Relaxed structures from a DFT study of one W atom on free-standing monolayer 1H-MoSe2 with two neighbouring empty Se columns

They can include metastable forms and reference structures, such as a clean host or a free molecule. Learned potentials proposed many of the starting structures, and made any amorphous part.

A slab (Mo27Se50W, net moment 2 μB), relaxed in r2SCAN+rVV10:
78
Lattice="14.8664 8.5831 0 -14.8664 8.5831 0 0 0 17" pbc="T T F"
Se 0.901 0.632 6.765
Se -2.498 4.378 6.772
Se 4.258 4.369 6.775
Se -4.116 7.223 6.837
Se 5.883 7.224 6.837
Se -10.901 7.257 6.814
Se -2.39 10.027 6.837
Se 4.157 10.026 6.838
Se -9.021 10.052 6.8
Se -5.693 10.073 6.831
Se 7.463 10.072 6.833
Se 10.789 10.053 6.792
Se -0.699 12.935 6.83
Se 2.464 12.938 6.831
Se -2.172 15.845 6.815
Se 0.87 3.887 6.896
Se -5.794 4.354 6.851
Se -0.767 7.079 6.862
Se 2.534 7.069 6.864
Se -7.474 7.227 6.869
Se 9.249 7.23 6.871
Se 0.885 9.978 6.852
Se -7.31 12.937 6.855
Se -3.985 12.936 6.853
Se 5.752 12.933 6.854
Mo -0.427 2.153 8.5
W 2.097 2.166 8.501
Mo -2.639 2.589 8.499
Mo 4.393 2.59 8.499
Mo -0.822 5.136 8.499
Mo 2.574 5.121 8.499
Mo -7.455 5.302 8.499
Mo -4.141 5.334 8.499
Mo 5.899 5.338 8.499
Mo -12.668 7.765 8.5
Mo 0.885 8.048 8.499
Mo -2.421 8.116 8.499
Mo 4.188 8.113 8.499
Mo -9.178 8.185 8.499
Mo -5.76 8.182 8.499
Mo 7.531 8.181 8.499
Mo 10.952 8.199 8.499
Mo -7.32 11.011 8.499
Mo -4.024 11.003 8.499
Mo -0.745 10.977 8.499
Mo 2.513 10.979 8.499
Mo 5.792 11.001 8.499
Mo 9.092 11.016 8.499
Mo -5.644 13.888 8.499
Mo -2.307 13.911 8.499
Mo 0.879 13.927 8.499
Mo 4.075 13.91 8.499
Mo -0.396 16.318 8.5
Se 0.87 3.888 10.103
Se -5.794 4.354 10.147
Se -0.767 7.08 10.136
Se 2.534 7.069 10.134
Se -7.474 7.228 10.128
Se 9.249 7.23 10.127
Se 0.885 9.978 10.146
Se -7.31 12.937 10.143
Se -3.985 12.936 10.145
Se 5.752 12.932 10.144
Se 0.9 0.632 10.235
Se -2.498 4.378 10.227
Se 4.258 4.368 10.222
Se -4.116 7.224 10.161
Se 5.883 7.224 10.161
Se -10.9 7.256 10.185
Se -2.39 10.027 10.16
Se 4.157 10.025 10.16
Se -9.021 10.053 10.198
Se -5.694 10.073 10.166
Se 7.463 10.072 10.165
Se 10.788 10.053 10.207
Se -0.699 12.934 10.168
Se 2.464 12.938 10.168
Se -2.173 15.845 10.183

A slab (Mo27Se50W, net moment 2 μB), relaxed in r2SCAN+rVV10:
78
Lattice="14.8664 8.5831 0 -14.8664 8.5831 0 0 0 17" pbc="T T F"
Se 0.828 4.464 6.648
Se 2.54 7.299 6.72
Se -8.884 9.918 6.671
Se 3.993 4.081 6.763
Se -2.44 4.243 6.825
Se -5.746 4.268 6.847
Se -7.368 7.123 6.816
Se -4.083 7.138 6.82
Se 5.812 7.137 6.818
Se -0.798 7.196 6.805
Se 9.198 7.209 6.847
Se -10.836 7.366 6.847
Se -5.684 10.018 6.799
Se -2.428 10.029 6.796
Se 7.48 10.045 6.841
Se 0.874 10.092 6.811
Se 4.163 10.102 6.83
Se -7.4 12.889 6.796
Se -4.086 12.909 6.803
Se -0.818 12.908 6.767
Se 2.417 13.07 6.839
Se -2.204 15.806 6.844
Se 0.887 0.766 6.894
Se 10.896 10.02 6.851
Se 5.746 12.97 6.864
W 2.062 2.871 8.168
Mo 5.762 5.178 8.424
Mo -0.851 5.262 8.437
Mo 2.43 5.475 8.383
Mo 0.888 8.16 8.449
Mo -10.394 10.634 8.426
Mo -7.333 10.973 8.448
Mo -4.101 5.249 8.503
Mo -7.394 5.258 8.495
Mo -8.997 8.113 8.479
Mo -5.726 8.112 8.471
Mo -2.437 8.133 8.468
Mo 4.156 8.147 8.463
Mo 7.477 8.12 8.475
Mo 10.903 8.166 8.495
Mo -12.009 8.757 8.549
Mo -4.059 10.989 8.462
Mo -0.798 10.979 8.467
Mo 5.807 11.027 8.488
Mo 9.144 10.963 8.516
Mo 2.493 11.069 8.476
Mo -5.739 13.85 8.459
Mo -2.427 13.846 8.467
Mo 0.638 13.941 8.479
Mo 4.067 13.991 8.499
Mo -0.29 16.085 8.47
Mo -2.409 2.459 8.595
Mo -0.138 1.991 8.889
Se 3.963 4.074 9.945
Se 0.809 4.145 10.03
Se 7.436 4.308 10.09
Se -7.36 7.148 10.146
Se 5.795 7.095 10.089
Se -4.083 7.174 10.137
Se -0.77 7.171 10.099
Se 9.182 7.183 10.108
Se -5.697 10.033 10.121
Se -2.429 10.03 10.136
Se 7.453 10.022 10.143
Se 0.868 10.067 10.118
Se 4.148 10.076 10.124
Se -4.095 12.906 10.121
Se 5.748 12.96 10.126
Se 2.404 13.058 10.128
Se -2.201 15.772 10.108
Se -5.754 4.286 10.155
Se -2.446 4.353 10.213
Se 2.51 7.226 10.155
Se -10.762 7.347 10.195
Se -8.916 9.962 10.231
Se 10.838 10.005 10.22
Se -0.83 12.899 10.175
Se -14.017 8.773 10.352

A slab (Mo27Se50W, net moment 2 μB), relaxed in r2SCAN+rVV10:
78
Lattice="14.8664 8.5831 0 -14.8664 8.5831 0 0 0 17" pbc="T T F"
Se -12.759 9.716 6.657
Se 0.739 4.059 6.848
Se -2.475 4.184 6.83
Se 4.075 4.191 6.81
Se -5.78 4.301 6.827
Se -10.752 7.15 6.835
Se -0.828 7.106 6.805
Se 2.449 7.075 6.803
Se 5.776 7.131 6.813
Se -7.435 7.168 6.834
Se -4.115 7.154 6.811
Se 9.143 7.2 6.839
Se -9.129 9.985 6.833
Se -5.758 10.048 6.812
Se 0.834 10.031 6.813
Se 4.117 10.004 6.819
Se 7.444 10.013 6.824
Se 10.774 10.03 6.832
Se -2.44 10.065 6.798
Se -7.41 12.885 6.808
Se 2.482 12.936 6.802
Se 5.793 12.868 6.834
Se -4.027 12.997 6.833
Se -0.747 13.052 6.77
Se 12.627 7.479 6.857
W 0.504 16.184 7.19
Mo 5.76 5.202 8.449
Mo -4.084 11.03 8.449
Mo -0.791 11.055 8.449
Mo 0.905 13.993 8.417
Mo 0.64 2.061 8.471
Mo -2.43 2.25 8.492
Mo 2.426 5.134 8.451
Mo -4.124 5.239 8.476
Mo -0.85 5.166 8.458
Mo -7.424 5.253 8.488
Mo 9.121 5.289 8.469
Mo -12.373 7.986 8.531
Mo -9.095 8.101 8.508
Mo -5.759 8.129 8.469
Mo -2.456 8.122 8.452
Mo 0.816 8.082 8.451
Mo 4.102 8.069 8.457
Mo 7.439 8.101 8.476
Mo 10.782 8.16 8.543
Mo -10.848 10.852 8.458
Mo 5.782 10.948 8.478
Mo -7.44 10.975 8.459
Mo 2.474 10.992 8.474
Mo 9.087 10.983 8.492
Mo 4.141 13.837 8.489
Mo -2.336 14.015 8.473
Mo 13.756 8.663 8.753
Se 0.746 4.077 10.076
Se -2.46 4.205 10.123
Se 4.082 4.198 10.087
Se -5.772 4.31 10.143
Se 7.441 4.299 10.107
Se -0.825 7.113 10.1
Se 2.443 7.073 10.099
Se 5.757 7.115 10.107
Se -7.408 7.172 10.14
Se -4.1 7.168 10.12
Se 9.09 7.17 10.147
Se -9.135 10.026 10.115
Se 0.819 10.024 10.101
Se 4.108 9.989 10.118
Se 7.432 10.004 10.142
Se -5.751 10.06 10.105
Se -2.436 10.066 10.096
Se 2.482 12.944 10.145
Se 5.792 12.859 10.135
Se -4.028 12.961 10.084
Se -0.715 13.03 10.096
Se -10.727 7.086 10.232
Se -12.573 9.885 10.169
Se 10.776 10.059 10.187
Se 12.464 7.272 10.343

A slab (Mo27Se50W, net moment 2 μB), relaxed in r2SCAN+rVV10:
78
Lattice="14.8664 8.5831 0 -14.8664 8.5831 0 0 0 17" pbc="T T F"
Se -2.443 4.415 6.69
Se 0.706 4.23 6.756
Se 4.065 4.186 6.812
Se -5.777 4.294 6.804
Se 7.46 4.315 6.811
Se -10.886 7.103 6.786
Se 2.494 7.109 6.8
Se 5.843 7.135 6.818
Se -7.505 7.174 6.805
Se -4.158 7.22 6.773
Se -0.82 7.199 6.784
Se 9.264 7.222 6.849
Se -9.222 10.007 6.814
Se 0.862 10.014 6.781
Se 4.174 9.993 6.803
Se 7.516 10.014 6.825
Se -5.809 10.066 6.79
Se -2.455 10.074 6.769
Se 10.89 10.063 6.799
Se 2.496 12.898 6.772
Se 5.795 12.853 6.81
Se -4.02 12.955 6.797
Se -0.675 12.958 6.761
Se -2.135 15.885 6.763
Se -12.889 9.706 6.983
Mo 3.928 2.279 8.426
Mo -2.424 2.587 8.425
Mo 2.422 5.176 8.436
Mo -4.135 5.307 8.418
Mo -0.847 5.29 8.442
Mo 0.844 8.113 8.438
Mo -5.819 8.15 8.437
Mo -2.482 8.167 8.428
Mo -7.482 10.981 8.449
Mo -4.101 11.022 8.432
Mo -0.774 11.001 8.433
Mo 2.505 10.955 8.445
Mo -2.281 13.912 8.418
Mo 0.94 13.945 8.428
Mo -0.379 16.492 8.398
Mo 0.368 2.442 8.51
Mo 5.772 5.212 8.456
Mo -7.442 5.253 8.457
Mo -12.659 7.661 8.482
Mo -9.199 8.104 8.455
Mo 4.162 8.08 8.455
Mo 7.53 8.11 8.473
Mo 10.989 8.188 8.498
Mo 5.828 10.948 8.471
Mo 9.177 10.98 8.475
Mo 4.125 13.799 8.467
Mo -5.691 13.869 8.454
W -1.176 1.069 9.932
Se 0.751 4.242 10.14
Se 4.053 4.19 10.063
Se -5.758 4.329 10.096
Se 7.464 4.308 10.093
Se -2.487 4.386 10.119
Se -10.875 7.124 10.146
Se 2.483 7.105 10.088
Se 5.827 7.127 10.104
Se -7.489 7.189 10.093
Se -4.151 7.214 10.082
Se -0.832 7.207 10.091
Se 9.249 7.192 10.104
Se -9.228 10.018 10.069
Se 0.851 10.012 10.096
Se 4.153 9.99 10.112
Se 7.51 10.013 10.127
Se -5.795 10.062 10.084
Se -2.454 10.071 10.088
Se -3.998 12.941 10.071
Se -0.686 12.942 10.095
Se 2.463 12.892 10.112
Se 5.798 12.861 10.123
Se 10.953 10.045 10.206
Se -2.112 15.792 10.151
Se -13.473 9.364 10.31

A slab (Mo27Se50W, net moment 2 μB), relaxed in r2SCAN+rVV10:
78
Lattice="14.8664 8.5831 0 -14.8664 8.5831 0 0 0 17" pbc="T T F"
Se -13.953 8.975 6.686
Se 10.844 10.006 6.715
Se -0.828 12.892 6.744
Se 0.841 4.141 6.763
Se 4.151 4.189 6.776
Se -5.758 4.332 6.807
Se -2.433 4.34 6.762
Se 7.48 4.335 6.802
Se -0.782 7.118 6.824
Se 2.525 7.087 6.808
Se -7.43 7.208 6.805
Se -4.115 7.158 6.816
Se 5.827 7.164 6.789
Se 9.195 7.205 6.815
Se -10.827 7.364 6.785
Se -5.749 10.043 6.799
Se -2.448 10.003 6.796
Se 0.87 10.018 6.795
Se -9.08 10.054 6.774
Se 4.138 10.059 6.784
Se 7.457 10.056 6.788
Se -4.083 12.905 6.793
Se 2.405 13.044 6.805
Se 5.738 12.975 6.808
Se -2.215 15.813 6.822
Mo 1.18 2.257 8.37
Mo 2.516 5.11 8.429
Mo 4.171 8.122 8.438
Mo 7.486 8.14 8.442
Mo -12.143 8.756 8.448
Mo -10.732 10.884 8.449
Mo -0.795 10.95 8.447
Mo 2.487 11.032 8.439
Mo 5.784 11.026 8.436
Mo 9.137 10.991 8.428
Mo 0.625 13.945 8.445
Mo 4.065 13.989 8.443
Mo -2.548 2.533 8.452
Mo -4.086 5.249 8.469
Mo -0.81 5.206 8.497
Mo 5.804 5.249 8.453
Mo -7.434 5.302 8.453
Mo 9.146 5.282 8.452
Mo -5.764 8.139 8.466
Mo -2.448 8.098 8.465
Mo 0.872 8.089 8.45
Mo -9.089 8.188 8.46
Mo 10.88 8.184 8.451
Mo -7.392 11.01 8.455
Mo -4.09 10.986 8.456
Mo -2.426 13.847 8.453
Mo -0.302 16.089 8.459
W -0.619 2.294 10.002
Se 4.141 4.207 10.121
Se -5.784 4.304 10.096
Se 7.479 4.34 10.103
Se 2.535 7.091 10.068
Se -7.437 7.2 10.116
Se -4.114 7.166 10.121
Se -0.774 7.161 10.115
Se 5.825 7.176 10.095
Se 9.186 7.209 10.086
Se -10.837 7.342 10.108
Se -2.441 10.017 10.115
Se 0.878 10.025 10.092
Se 10.811 10.042 10.121
Se -9.081 10.071 10.127
Se -5.75 10.052 10.119
Se 4.14 10.06 10.088
Se 7.459 10.062 10.083
Se -4.084 12.908 10.111
Se -0.821 12.889 10.146
Se 2.405 13.038 10.081
Se 5.729 12.961 10.075
Se -2.229 15.795 10.09
Se 0.865 4.279 10.235
Se -2.399 4.301 10.276
Se -13.977 8.868 10.314

A slab (Mo27Se50W, net moment 2 μB), relaxed in r2SCAN+rVV10:
78
Lattice="14.8664 8.5831 0 -14.8664 8.5831 0 0 0 17" pbc="T T F"
Se 12.274 7.168 6.65
Se -4.194 12.85 6.733
Se 2.701 12.836 6.668
Se 7.424 4.313 6.828
Se 4.137 4.367 6.785
Se 2.508 7.198 6.816
Se 5.829 7.198 6.811
Se 9.101 7.213 6.82
Se -5.812 10.043 6.844
Se 4.212 10.022 6.808
Se -2.425 10.086 6.824
Se 0.864 10.066 6.801
Se 7.498 10.08 6.829
Se 10.821 10.115 6.819
Se 5.871 12.937 6.826
Se -0.695 13.151 6.753
Se 0.715 0.433 6.876
Se 0.941 4.137 6.853
Se -2.371 4.261 6.85
Se -5.714 4.376 6.856
Se -0.786 7.128 6.857
Se -10.95 7.239 6.862
Se -7.507 7.242 6.878
Se -4.106 7.197 6.851
Se -9.26 10.074 6.86
Mo -0.571 15.423 8.132
Mo 10.76 8.233 8.44
Mo -0.747 11.096 8.428
Mo 1.311 13.774 8.413
Mo -2.654 13.852 8.386
Mo 1.625 2.351 8.493
Mo 3.956 2.596 8.499
Mo -0.759 5.176 8.503
Mo -7.396 5.308 8.505
Mo -4.062 5.298 8.523
Mo 2.523 5.299 8.485
Mo 5.821 5.314 8.485
Mo 9.108 5.267 8.462
Mo 4.183 8.134 8.476
Mo -9.233 8.181 8.515
Mo -5.79 8.155 8.501
Mo -2.439 8.159 8.485
Mo 0.864 8.156 8.469
Mo 7.465 8.161 8.48
Mo -7.483 11.006 8.494
Mo -4.117 11.025 8.474
Mo 2.556 10.973 8.453
Mo 5.836 11.019 8.48
Mo 9.128 11.039 8.507
Mo 4.193 13.853 8.484
Mo -2.482 2.397 8.581
Mo -12.749 7.544 8.564
W -0.924 0.594 8.796
Se -0.682 13.202 9.943
Se 12.564 7.348 10.018
Se 0.962 4.156 10.133
Se 7.447 4.332 10.135
Se -7.496 7.24 10.139
Se -0.773 7.154 10.117
Se 2.504 7.212 10.136
Se 9.145 7.205 10.104
Se 4.187 10.033 10.131
Se -9.253 10.088 10.145
Se -5.792 10.068 10.137
Se -2.391 10.125 10.101
Se 0.846 10.097 10.099
Se 7.472 10.066 10.147
Se -2.382 4.306 10.224
Se -5.731 4.37 10.161
Se 4.139 4.384 10.194
Se -10.901 7.181 10.207
Se -4.096 7.228 10.153
Se 5.829 7.204 10.15
Se 10.743 10.067 10.213
Se -4.132 12.916 10.163
Se 2.633 12.853 10.229
Se 5.848 12.919 10.154
Se 1.024 0.692 10.35

A slab (Mo27Se50W, net moment 2 μB), relaxed in r2SCAN+rVV10:
78
Lattice="14.8664 8.5831 0 -14.8664 8.5831 0 0 0 17" pbc="T T F"
Se -8.828 9.904 6.702
Se -5.775 4.276 6.845
Se -2.538 4.374 6.774
Se -7.324 7.113 6.833
Se -4.086 7.206 6.832
Se -0.809 7.186 6.84
Se 2.481 7.161 6.792
Se -10.719 7.3 6.796
Se 7.447 10.004 6.844
Se 10.816 10.017 6.79
Se -5.65 10.057 6.836
Se -2.404 10.071 6.83
Se -4.049 12.96 6.849
Se -0.777 12.962 6.809
Se 0.996 0.703 6.863
Se 3.916 3.986 6.902
Se 0.678 4.121 6.874
Se 7.461 4.306 6.856
Se 5.782 7.065 6.874
Se 9.206 7.207 6.877
Se 4.139 10.031 6.856
Se 0.874 10.058 6.855
Se 5.754 12.918 6.862
Se 2.43 13.053 6.86
Se -2.127 15.872 6.855
Mo -0.35 2.27 8.499
Mo -2.584 2.568 8.5
W 2.184 2.692 8.499
Mo 5.734 5.115 8.5
Mo -7.402 5.234 8.5
Mo -4.153 5.309 8.5
Mo -0.927 5.287 8.5
Mo 9.139 5.282 8.5
Mo 2.368 5.355 8.5
Mo -8.937 8.08 8.5
Mo -5.707 8.141 8.5
Mo 0.863 8.109 8.5
Mo 4.119 8.076 8.5
Mo 7.464 8.097 8.5
Mo -2.435 8.164 8.5
Mo 10.932 8.203 8.499
Mo -11.879 8.658 8.5
Mo -10.274 10.603 8.5
Mo 9.115 10.949 8.5
Mo -7.292 10.978 8.5
Mo -4.027 11.029 8.5
Mo -0.774 11.011 8.5
Mo 2.497 11.045 8.5
Mo 5.795 10.983 8.5
Mo -2.377 13.922 8.5
Mo 0.695 14.014 8.499
Mo 4.109 13.959 8.5
Mo -0.243 16.199 8.499
Se 0.995 0.703 10.135
Se 3.917 3.986 10.097
Se 0.679 4.12 10.126
Se 7.461 4.307 10.144
Se 5.782 7.065 10.125
Se 9.207 7.208 10.123
Se 4.139 10.031 10.143
Se 0.874 10.058 10.145
Se 5.753 12.918 10.137
Se 2.43 13.053 10.14
Se -2.126 15.873 10.144
Se -5.775 4.275 10.155
Se -2.538 4.374 10.226
Se -7.324 7.113 10.167
Se -4.086 7.206 10.168
Se -0.809 7.186 10.159
Se 2.481 7.161 10.207
Se -10.719 7.299 10.203
Se 7.446 10.004 10.155
Se 10.816 10.017 10.209
Se -5.65 10.057 10.164
Se -2.404 10.071 10.17
Se -4.049 12.96 10.151
Se -0.777 12.962 10.19
Se -8.828 9.904 10.298

A slab (Mo27Se50), relaxed in r2SCAN+rVV10:
77
Lattice="14.8664 8.5831 0 -14.8664 8.5831 0 0 0 17" pbc="T T F"
Se 2.53 12.918 6.536
Se -2.33 4.216 6.644
Se 4.14 4.333 6.641
Se -5.74 4.351 6.595
Se -7.513 7.25 6.637
Se -4.093 7.166 6.636
Se 5.831 7.182 6.621
Se 9.131 7.175 6.591
Se -5.773 10.048 6.639
Se 0.85 10.02 6.644
Se 4.18 10.04 6.603
Se 10.891 10.05 6.577
Se 7.488 10.068 6.587
Se -7.391 12.89 6.641
Se -0.774 12.926 6.63
Se 5.755 12.981 6.612
Se -0.758 7.093 6.667
Se 2.52 7.165 6.657
Se -11.074 7.341 6.676
Se -2.421 10.021 6.66
Se -9.25 10.1 6.673
Se -4.048 12.904 6.652
Se -2.338 15.796 6.663
Se 1.003 4.105 6.761
Se 0.036 0.909 7.233
Mo -2.251 2.26 8.19
Mo -7.429 5.313 8.249
Mo 10.817 8.136 8.206
Mo 5.821 11.034 8.243
Mo 9.162 11.01 8.227
Mo -4.06 5.228 8.261
Mo -0.724 5.172 8.326
Mo 5.852 5.293 8.3
Mo 9.148 5.281 8.28
Mo -5.786 8.135 8.28
Mo -2.424 8.094 8.302
Mo 0.874 8.112 8.312
Mo -9.241 8.18 8.28
Mo 4.188 8.152 8.288
Mo 7.492 8.16 8.257
Mo -7.443 10.994 8.296
Mo -4.093 10.984 8.302
Mo -0.768 11.014 8.304
Mo 2.525 10.996 8.253
Mo 0.908 13.795 8.257
Mo -2.384 13.88 8.312
Mo 4.045 13.936 8.258
Mo 3.95 2.568 8.358
Mo 2.567 5.302 8.364
Mo -12.915 7.934 8.424
Mo 1.551 2.419 8.549
Se 10.897 10.056 9.831
Mo 0.113 15.564 9.787
Se -2.377 4.145 9.873
Se -5.751 4.325 9.89
Se -4.11 7.136 9.923
Se -7.504 7.217 9.901
Se 5.861 7.216 9.94
Se 9.166 7.217 9.907
Se -10.964 7.283 9.93
Se 12.525 7.302 9.9
Se -5.777 10.029 9.946
Se 0.886 10.045 9.938
Se -9.21 10.063 9.944
Se 4.196 10.078 9.92
Se 7.503 10.086 9.892
Se -7.371 12.904 9.942
Se -4.072 12.915 9.943
Se 2.498 12.908 9.944
Se 5.767 12.966 9.884
Se 4.199 4.363 10.039
Se -0.777 7.115 9.963
Se 2.551 7.233 9.983
Se -2.428 10.023 9.95
Se 0.976 4.269 10.083
Se -0.764 12.985 10.05
Se 1.086 0.636 10.464
